Relaxed structures from a DFT study of antisite disorder in IrSi (Pnma); long-range order parameter 0.90, where 1 is ordered and 0 random

They can include metastable forms, forms that only their symmetry keeps from distorting, and reference structures, such as a clean host or a free molecule. Many lattices were held, and may come from another functional. Learned potentials proposed many of the starting structures, and made any amorphous part.

A periodic cell (100 Ir and 100 Si atoms), relaxed in PBEsol with the lattice free:
200
Lattice="-5.4588 -3.4788 12.2689 -5.4388 13.7706 -0.0297 -10.8387 -6.8561 -6.0724" pbc="T T T"
Si -14.569 2.618 -5.671
Ir -10.823 -2.442 -4.86
Ir -10.743 -6.17 -4.795
Ir -13.522 4.227 -4.268
Ir -13.54 0.972 -4.248
Ir -13.463 7.801 -4.241
Si -11.628 -4.314 -3.657
Si -11.831 6.058 -3.574
Si -11.891 -0.791 -3.509
Si -17.287 5.999 -3.455
Si -11.925 9.5 -3.452
Si -11.778 2.583 -3.423
Si -10.043 -2.603 -2.584
Si -15.316 0.885 -2.593
Si -9.803 0.89 -2.588
Si -15.287 4.287 -2.574
Si -9.865 4.31 -2.592
Si -9.845 -6.035 -2.517
Si -10.1 7.819 -2.54
Si -13.604 -4.268 -2.124
Ir -8.187 6.442 -2.005
Ir -8.184 9.377 -1.991
Ir -8.209 -1.192 -1.872
Ir -8.091 2.66 -1.87
Ir -8.324 -4.199 -1.783
Ir -13.624 -0.84 -1.827
Ir -13.541 2.586 -1.758
Ir -13.541 6.005 -1.805
Ir -5.206 2.494 -1.336
Ir -11.223 -4.3 -1.225
Ir -10.867 -0.8 -1.226
Ir -16.275 2.56 -1.224
Ir -10.799 2.588 -1.196
Ir -16.261 6.018 -1.178
Ir -10.839 5.985 -1.24
Ir -5.47 6.029 -1.223
Ir -10.959 9.589 -1.238
Ir -5.485 -1.139 -1.105
Ir -7.203 0.744 -0.565
Ir -7.386 4.526 -0.472
Si -12.667 7.806 -0.491
Si -7.201 11.154 -0.464
Si -12.572 -2.421 -0.383
Si -12.585 0.869 -0.405
Si -17.96 4.321 -0.376
Si -12.556 4.288 -0.41
Si -7.108 7.859 -0.448
Si -12.564 -6.157 -0.345
Si -7.242 -2.65 -0.269
Si -1.688 0.706 -0.338
Si -9.118 9.496 0.332
Si -14.648 -0.817 0.444
Si -9.194 -4.281 0.454
Si -9.156 -0.887 0.489
Si -3.657 -0.911 0.546
Si -14.485 2.531 0.468
Si -9.025 2.537 0.47
Si -14.522 5.996 0.481
Si -9.125 5.993 0.479
Si -3.637 6.032 0.531
Si -4.012 2.551 0.672
Si -14.595 -4.316 0.787
Ir -16.36 -2.571 1.245
Ir -10.799 0.923 1.247
Ir -16.23 4.114 1.24
Ir -5.461 4.432 1.236
Ir -5.406 7.708 1.211
Ir -10.876 7.892 1.179
Ir -5.41 11.222 1.246
Ir -10.858 -5.843 1.269
Ir -10.896 -2.661 1.311
Ir -5.435 -2.662 1.321
Ir -5.4 0.683 1.282
Ir -16.303 0.894 1.264
Ir -10.799 4.21 1.322
Ir -8.134 7.811 1.73
Ir -13.599 -2.466 1.817
Ir -8.055 0.785 1.839
Ir -13.594 7.778 1.837
Ir -8.135 11.102 1.794
Ir -8.206 -2.61 1.896
Ir -13.561 0.799 1.852
Ir -2.682 1 1.905
Ir -2.732 4.113 1.856
Ir -8.075 4.237 1.947
Ir -13.531 4.291 1.895
Ir -13.556 -6.236 2.002
Ir -18.958 4.49 2.01
Si -11.882 6.06 2.308
Si -16.914 6.003 2.402
Si -17.344 -0.851 2.613
Si -11.789 -0.818 2.616
Si -6.304 2.546 2.596
Si -6.525 6.115 2.643
Si -6.351 9.474 2.597
Si -11.943 -4.287 2.699
Si -6.427 -0.991 2.693
Si -11.861 2.525 2.665
Si -17.296 2.56 2.688
Si -11.928 9.479 2.668
Si -9.813 7.969 3.337
Si -4.456 -2.651 3.529
Si -15.327 -2.55 3.51
Si -4.487 0.675 3.544
Si -15.379 0.832 3.524
Si -9.805 0.852 3.474
Si -15.279 4.234 3.535
Si -9.803 4.156 3.545
Si -4.551 4.435 3.505
Si -9.88 -5.949 3.551
Si -9.983 -2.584 3.61
Si -15.377 -5.992 3.683
Si -13.281 -7.775 3.969
Ir -8.423 6.092 4.168
Ir -8.146 -0.902 4.349
Ir -2.72 -0.923 4.315
Ir -13.614 -0.826 4.322
Ir -7.989 2.526 4.34
Ir -8.144 9.534 4.307
Ir -13.609 -4.301 4.375
Ir -8.226 -4.219 4.389
Ir -13.586 2.499 4.382
Ir -19.009 2.574 4.37
Ir -13.169 6.122 4.391
Ir -5.108 2.548 4.832
Ir -16.274 6.018 4.76
Ir -16.347 -0.904 4.892
Ir -10.875 -0.747 4.86
Ir -10.806 2.518 4.923
Ir -16.309 2.588 4.931
Ir -5.602 6.078 4.882
Ir -10.895 9.394 4.891
Ir -10.937 -4.354 4.999
Ir -16.301 -4.206 4.955
Ir -5.443 -0.984 4.956
Si -10.859 6.604 5.042
Si -12.434 4.216 5.475
Si -12.614 -2.528 5.659
Si -18.035 0.81 5.713
Si -12.615 0.827 5.741
Si -7.102 0.812 5.698
Si -7.352 4.403 5.714
Si -7.285 7.747 5.687
Si -12.694 -6.025 5.772
Si -7.193 -2.587 5.782
Si -18.051 -2.536 5.765
Si -18.014 4.261 5.797
Si -12.742 8 5.814
Ir -14.365 -7.819 5.992
Si -14.476 6.114 6.446
Si -14.606 -0.848 6.534
Si -9.113 -0.847 6.527
Si -3.757 -0.937 6.587
Si -9.061 2.427 6.584
Si -14.639 2.463 6.621
Ir -9.328 5.92 6.608
Si -9.051 9.537 6.576
Si -14.497 -4.267 6.713
Si -9.258 -4.245 6.723
Si -19.91 2.523 6.663
Ir -10.843 -6.309 7.3
Ir -10.839 -2.357 7.259
Ir -16.021 4.45 7.349
Ir -5.413 -2.755 7.409
Ir -16.27 -2.582 7.435
Ir -16.296 0.786 7.405
Ir -10.834 0.816 7.376
Ir -5.421 0.883 7.395
Ir -10.855 7.98 7.369
Ir -11.123 4.159 7.459
Ir -13.628 -6.189 7.993
Ir -13.539 -2.405 7.978
Ir -13.584 0.817 8.02
Ir -8.244 4.061 8.037
Ir -13.599 7.75 8.002
Ir -8.16 7.808 7.98
Ir -8.167 -2.458 8.107
Ir -8.116 0.671 8.07
Si -13.516 4.348 8.247
Ir -11.808 -4.335 8.666
Si -6.276 -0.919 8.675
Si -11.74 6.15 8.677
Si -11.81 -0.836 8.778
Si -11.849 2.398 8.811
Si -6.449 2.574 8.783
Si -11.947 9.495 8.86
Si -9.948 -6.075 9.582
Si -10.078 -2.885 9.613
Si -9.862 7.758 9.638
Si -9.895 0.898 9.678
Si -9.969 4.301 9.709
Si -4.512 -2.665 9.775
Si -8.29 -1.037 10.15
Ir -8.221 5.98 10.385
Ir -8.24 -4.323 10.511
Ir -8.216 2.578 10.49
Ir -5.892 -0.891 11.04
Ir -10.926 6.098 10.997
Ir -10.91 9.352 11.066
Si -7.181 0.972 11.852

A periodic cell (100 Ir and 100 Si atoms), relaxed in PBEsol with the lattice free:
200
Lattice="10.8662 3.4671 6.0332 0.0036 -13.9201 6.0554 5.4506 -6.9505 -12.0886" pbc="T T T"
Ir 5.439 -9.554 -10.874
Ir 8.231 -6.268 -9.992
Si 6.483 -13.076 -8.662
Si 6.26 -9.708 -8.619
Si 6.283 -5.975 -8.603
Si 7.875 -7.934 -8.148
Ir 8.178 -11.215 -7.945
Ir 5.456 -11.446 -7.261
Ir 5.555 -7.843 -7.282
Ir 10.992 -7.823 -7.289
Ir 5.45 -14.699 -7.214
Ir 5.372 -4.344 -7.234
Ir 10.822 -4.204 -7.228
Ir 8.942 -6.344 -6.791
Si 8.968 -13.051 -6.61
Si 9.253 -9.541 -6.607
Si 3.67 -6.075 -6.408
Si 7.226 -14.799 -5.56
Si 7.246 -11.295 -5.63
Si 12.778 -7.793 -5.584
Si 7.229 -7.624 -5.575
Si 7.209 -4.344 -5.648
Si 12.607 -4.326 -5.594
Si 7.205 -18.323 -5.523
Si 10.939 -13.098 -5.116
Ir 5.255 -9.645 -4.918
Ir 10.931 -9.536 -4.929
Ir 10.864 -6.212 -4.912
Ir 5.489 -19.935 -4.79
Ir 5.419 -16.63 -4.808
Ir 5.657 -13.026 -4.763
Ir 5.47 -5.949 -4.784
Ir 5.505 -2.771 -4.785
Ir 8.12 -9.473 -4.436
Ir 13.648 -9.601 -4.288
Ir 8.12 -16.535 -4.25
Ir 13.591 -6.005 -4.219
Ir 8.215 -5.89 -4.183
Ir 13.605 -2.644 -4.179
Ir 8.522 -13.059 -4.149
Ir 2.768 -2.802 -4.095
Ir 8.188 -2.754 -4.115
Ir 2.754 -5.742 -4.05
Si 9.864 -11.124 -3.554
Si 4.539 -7.753 -3.621
Si 4.346 -18.257 -3.455
Si 4.662 -14.776 -3.534
Si 9.89 -7.85 -3.532
Si 15.31 -7.884 -3.533
Si 15.346 -4.321 -3.484
Si 9.876 -18.252 -3.427
Si 9.805 -14.982 -3.385
Si 4.606 -11.419 -3.445
Si 10.016 -4.392 -3.431
Si 4.598 -4.335 -3.326
Si 6.364 -9.539 -2.796
Si 11.888 -9.55 -2.691
Si 6.267 -16.564 -2.56
Si 11.896 -16.548 -2.597
Si 11.871 -6.18 -2.588
Si 6.445 -6.104 -2.478
Si 11.791 -2.628 -2.496
Si 6.551 -13.016 -2.419
Si 6.433 -2.609 -2.433
Si 11.916 -13.071 -2.239
Ir 2.676 -8.025 -2.096
Ir 2.705 -11.093 -1.968
Si 2.598 -4.322 -1.997
Ir 8.129 -10.955 -1.944
Ir 8.116 -7.979 -1.915
Ir 8.079 -18.048 -1.808
Ir 13.554 -14.818 -1.761
Ir 13.582 -11.241 -1.808
Ir 13.607 -7.956 -1.807
Ir 8.156 -4.381 -1.758
Ir 13.61 -4.235 -1.784
Ir 7.921 -15.061 -1.734
Ir 10.846 -11.168 -1.309
Ir 5.396 -7.963 -1.298
Ir 10.863 -7.919 -1.28
Ir 10.802 -14.961 -1.2
Ir 5.456 -11.131 -1.247
Ir 10.959 -4.503 -1.166
Ir 10.8 -0.864 -1.223
Ir 5.401 -0.803 -1.23
Ir 5.044 -14.768 -1.103
Ir 5.025 -4.383 -1.02
Ir 8.99 -13.004 -0.713
Si 14.515 -6.081 -0.658
Si 14.59 -13.034 -0.5
Si 3.79 -12.766 -0.511
Si 3.733 -6.395 -0.492
Si 9.127 -6.222 -0.534
Si 9.064 -2.526 -0.485
Si 14.534 -16.512 -0.371
Si 14.65 -9.613 -0.37
Si 3.669 -9.531 -0.397
Si 9.181 -9.507 -0.392
Si 3.739 -2.408 -0.362
Si 3.714 -16.659 -0.339
Si 9.127 -16.548 -0.27
Si 7.168 -7.94 0.343
Si 12.571 -11.277 0.402
Si 1.662 -11.221 0.4
Si 7.308 -11.23 0.372
Si 12.633 -7.98 0.394
Si 1.639 -7.909 0.442
Si 12.524 -0.865 0.419
Si 7.136 -0.775 0.395
Si 12.656 -14.77 0.549
Ir 7.263 -4.377 0.542
Si 1.676 -0.772 0.46
Si 7.125 -14.852 0.598
Ir 12.878 -4.469 0.762
Si 1.685 -4.305 0.796
Ir 10.854 -13.09 1.124
Ir 5.519 -12.658 1.148
Ir 10.958 -9.532 1.226
Ir 5.491 -6.304 1.209
Ir 10.957 -6.269 1.158
Ir 10.865 -2.592 1.2
Ir 10.907 -16.526 1.321
Ir 5.446 -9.563 1.271
Ir 5.467 -2.664 1.27
Ir 8.196 -13.026 1.729
Ir 2.769 -12.858 1.698
Ir 2.762 -6.187 1.719
Ir 2.65 -9.612 1.804
Ir 8.205 -9.527 1.813
Ir 8.213 -6.346 1.767
Ir 8.149 -2.351 1.827
Ir 8.2 0.795 1.843
Ir 13.579 -12.836 1.876
Ir 13.7 -9.709 1.924
Si 13.749 -6.276 1.925
Ir 2.721 -2.364 1.877
Ir 4.567 -14.658 2.404
Si 9.857 -4.412 2.397
Si 9.832 -14.799 2.543
Si 10.017 -11.296 2.55
Si 4.498 -4.461 2.499
Si 4.444 -7.913 2.649
Si 9.902 -7.891 2.597
Si 9.995 -0.857 2.597
Si 4.706 -0.836 2.552
Si 4.465 -11.203 2.686
Si 11.763 -13.174 3.4
Si 0.999 -12.99 3.427
Si 6.425 -13.003 3.393
Si 6.482 -6.158 3.426
Si 11.662 -6.131 3.422
Si 11.752 -2.765 3.44
Si 0.879 -9.59 3.539
Si 11.852 -9.459 3.49
Si 6.44 0.967 3.538
Si 11.777 1.015 3.513
Si 6.429 -9.55 3.552
Si 6.428 -2.687 3.574
Si 13.541 -11.388 3.957
Ir 8.124 -4.371 4.106
Ir 8.1 -14.644 4.199
Ir 8.312 -11.381 4.239
Ir 2.684 -7.94 4.248
Ir 13.524 -14.79 4.27
Ir 2.745 -14.722 4.256
Ir 2.726 -11.319 4.321
Ir 8.123 -7.886 4.255
Ir 8.303 -0.865 4.295
Ir 5.515 -11.335 4.838
Ir 11.231 -11.336 4.801
Ir 10.818 -7.81 4.837
Ir 10.821 -4.435 4.793
Ir 11.192 -0.892 4.819
Ir 10.86 2.74 4.82
Ir 5.393 -7.666 4.945
Ir 5.415 -4.592 4.88
Si 9.175 -2.651 5.532
Si 9.179 -13.044 5.641
Si 3.709 -9.596 5.631
Si 9.157 -9.622 5.575
Si 9.007 -6.101 5.585
Si 9.142 0.919 5.567
Si 3.69 -12.996 5.692
Si 7.231 -4.276 6.411
Si 7.274 -11.348 6.516
Si 7.231 -7.962 6.48
Si 12.599 -11.32 6.835
Ir 10.906 -9.556 7.224
Ir 10.909 -2.653 7.215
Ir 10.92 -13.028 7.288
Ir 5.467 -12.933 7.282
Ir 5.45 -9.616 7.269
Ir 10.695 -6.122 7.305
Ir 7.813 -6.093 7.828
Ir 8.182 -9.589 7.859
Si 9.88 -11.278 8.599
Si 9.889 -4.353 8.632
Si 9.856 -7.867 8.651
Ir 8.141 -11.263 10.299
Ir 10.846 -7.916 10.882

A periodic cell (100 Ir and 100 Si atoms), relaxed in PBEsol with the lattice free:
200
Lattice="5.4426 -10.3246 -6.0691 -10.8835 -10.335 0.0199 -5.4324 6.9035 -12.1641" pbc="T T T"
Si -9.052 -11.358 -17.73
Ir -5.445 -9.03 -17.099
Ir -5.437 -6.047 -16.968
Ir -10.793 -13.036 -16.901
Ir -8.189 -9.436 -16.563
Ir -2.708 -6.085 -16.397
Ir -2.628 -2.698 -16.335
Ir -6.187 -11.178 -15.944
Si -6.294 -4.145 -15.762
Si -11.826 -11.346 -15.578
Si -0.968 -4.388 -15.569
Si -6.502 -7.637 -15.529
Ir -10.421 -9.445 -15.263
Si -4.502 -9.442 -14.855
Si -4.335 0.836 -14.776
Si -9.856 -5.998 -14.667
Si -4.516 -5.994 -14.666
Si -4.441 -2.46 -14.75
Si -9.893 -12.978 -14.592
Ir -8.241 -11.025 -14.093
Ir -8.36 -8.13 -14.093
Ir -13.62 -7.721 -13.955
Ir -8.104 -3.953 -14.006
Ir -2.742 -0.867 -13.968
Ir -8.189 -14.663 -13.858
Ir -2.778 -7.785 -13.891
Ir -2.74 -4.185 -13.934
Ir -5.516 -11.161 -13.489
Ir -5.496 -7.866 -13.355
Ir -10.846 -4.255 -13.41
Ir -5.461 -4.158 -13.442
Ir -5.476 2.484 -13.441
Ir -10.926 -11.186 -13.287
Ir -10.907 -7.71 -13.301
Ir -5.507 -0.782 -13.348
Ir -0.048 -7.54 -13.25
Ir -0.015 -4.526 -13.23
Ir -7.297 -6.055 -12.808
Si -7.204 -12.823 -12.683
Si -1.955 -5.993 -12.665
Si -12.632 -9.455 -12.561
Si -1.74 -9.505 -12.642
Si -12.58 -6.051 -12.556
Si -12.69 -2.638 -12.597
Si -1.704 -2.544 -12.577
Si -7.191 -9.504 -12.54
Si -7.347 -2.266 -12.45
Si -7.236 0.82 -12.503
Si -9.125 2.714 -11.88
Si -3.724 -11.176 -11.847
Si 1.751 -7.888 -11.754
Si -9.025 -4.458 -11.839
Si -9.176 -11.099 -11.729
Si -9.055 -7.691 -11.714
Si -14.556 -4.399 -11.692
Si -3.685 -4.255 -11.679
Si -3.735 -0.812 -11.682
Si -3.692 2.596 -11.745
Si -9.029 -14.553 -11.609
Si -3.666 -7.789 -11.639
Ir -9.146 -0.896 -11.391
Si 0.042 -5.994 -11.195
Ir -5.44 -12.783 -10.975
Ir 0.019 -9.546 -10.962
Ir -5.321 -6.013 -10.991
Ir -5.414 -9.535 -10.931
Ir -10.863 -9.391 -10.889
Ir -10.789 -6.014 -10.91
Ir -10.826 -3.034 -10.909
Ir -5.468 -2.581 -10.909
Ir 0.016 -2.598 -10.947
Ir -5.444 0.966 -10.887
Ir -5.411 4.279 -10.938
Ir -8.134 -12.751 -10.387
Ir -2.723 -12.801 -10.353
Ir -2.709 -9.582 -10.345
Ir -8.145 -9.448 -10.333
Ir -13.554 -6.06 -10.293
Ir -8.02 -5.992 -10.257
Ir -2.447 -6.016 -10.308
Ir -13.518 -2.738 -10.281
Ir -2.735 -2.529 -10.307
Ir -2.716 0.902 -10.345
Ir -8.148 1.231 -10.319
Ir -8.329 -16.507 -10.243
Ir -8.148 -2.969 -10.203
Si -6.412 -14.527 -9.603
Si -1.022 -7.899 -9.568
Si -6.375 -7.776 -9.582
Si -6.402 -0.814 -9.614
Si -0.981 -0.81 -9.588
Si -1.006 -11.205 -9.504
Si -6.41 -11.144 -9.493
Si -11.85 -7.732 -9.506
Si -6.312 -4.332 -9.513
Si -1.041 -4.144 -9.502
Si -6.392 2.655 -9.47
Si -11.882 -4.47 -9.408
Si -4.452 -12.861 -8.662
Si -9.879 -12.831 -8.718
Si 0.873 -9.641 -8.682
Si -4.436 -9.459 -8.657
Si -9.815 -6.06 -8.66
Si -4.401 -6.041 -8.703
Si -4.415 4.29 -8.701
Si -9.945 -9.449 -8.612
Si -9.969 -2.715 -8.596
Si -4.472 -2.588 -8.629
Si -4.499 0.929 -8.639
Si -4.643 -16.339 -8.514
Si 0.983 -5.853 -8.492
Si 2.567 -7.824 -8.35
Ir -8.247 -0.835 -8.072
Ir -2.771 -14.733 -7.991
Ir -8.145 -14.484 -7.935
Ir -8.174 -11.179 -7.856
Ir -2.757 -0.778 -7.876
Ir -2.742 2.559 -7.867
Ir -2.725 -11.15 -7.825
Ir -8.151 -7.797 -7.832
Ir -2.645 -7.632 -7.827
Ir -8.165 -4.352 -7.757
Ir -2.706 -4.415 -7.798
Ir 0.12 -7.748 -7.429
Ir -5.483 -0.841 -7.351
Ir -10.909 -11.242 -7.308
Ir -5.437 -11.156 -7.268
Ir -5.412 -7.726 -7.312
Ir -5.444 -4.376 -7.275
Ir 0.013 -4.135 -7.277
Ir -5.447 -14.582 -7.189
Ir -0.015 -11.297 -7.247
Ir -10.895 -7.644 -7.223
Ir -10.923 -4.485 -7.202
Ir -5.613 -18.074 -7.13
Si -7.123 -6.077 -6.597
Si -7.18 -2.524 -6.596
Si -1.727 -16.32 -6.547
Si -7.346 -16.162 -6.527
Si -1.79 -12.882 -6.503
Si -7.167 -12.837 -6.457
Si -7.161 -9.494 -6.48
Si -1.699 -9.432 -6.517
Si -1.798 -2.539 -6.55
Si -1.666 0.858 -6.538
Si 3.732 -9.675 -6.405
Si -12.664 -6.078 -6.416
Si -1.593 -6.012 -6.414
Ir 2.35 -7.785 -6.073
Si -3.599 -14.445 -5.62
Si -9.13 -11.196 -5.636
Si 1.72 -11.244 -5.578
Si -3.667 -11.124 -5.592
Si -9.17 -7.871 -5.604
Si -3.687 -7.789 -5.649
Si -9.171 -4.174 -5.601
Si -3.766 -4.233 -5.615
Si -3.65 -0.832 -5.631
Si 1.724 -4.249 -5.526
Si -5.244 -16.327 -5.381
Ir 0.182 -9.217 -4.949
Ir 0.246 -6.206 -4.913
Ir -5.421 -2.43 -4.913
Ir -5.388 -12.809 -4.815
Ir -10.869 -9.606 -4.818
Ir -5.407 -9.438 -4.807
Ir 0.016 -2.499 -4.848
Ir -5.678 -6.089 -4.675
Ir -10.747 -5.99 -4.747
Ir -2.637 -9.4 -4.264
Ir -2.682 -2.631 -4.281
Ir -8.134 -12.857 -4.23
Ir -8.16 -9.504 -4.193
Ir -2.687 -12.801 -4.137
Ir 3.064 -5.961 -4.149
Ir -2.692 0.977 -4.141
Si -8.14 -6.048 -3.951
Si -3.08 -6.022 -4.045
Si -0.832 -4.375 -3.595
Si -11.674 -7.804 -3.511
Si -0.921 -7.72 -3.456
Si -6.394 -4.114 -3.534
Si -6.387 -14.454 -3.419
Si -6.392 -11.161 -3.429
Si -0.995 -0.891 -3.426
Si -6.436 -7.912 -3.338
Si -4.39 -2.569 -2.662
Si -4.444 -9.403 -2.565
Si 0.939 -2.628 -2.577
Si -9.89 -9.513 -2.496
Si -4.812 -6.051 -2.35
Ir -2.819 -7.51 -1.993
Ir -2.762 -4.549 -2.008
Ir -8.292 -7.629 -1.86
Ir -8.172 -11.286 -1.758
Ir -2.735 -0.919 -1.808
Ir -5.5 -4.097 -1.272
Ir -0.012 -0.885 -1.199
Ir -5.58 -7.875 -1.006
Si -1.707 -2.697 -0.525
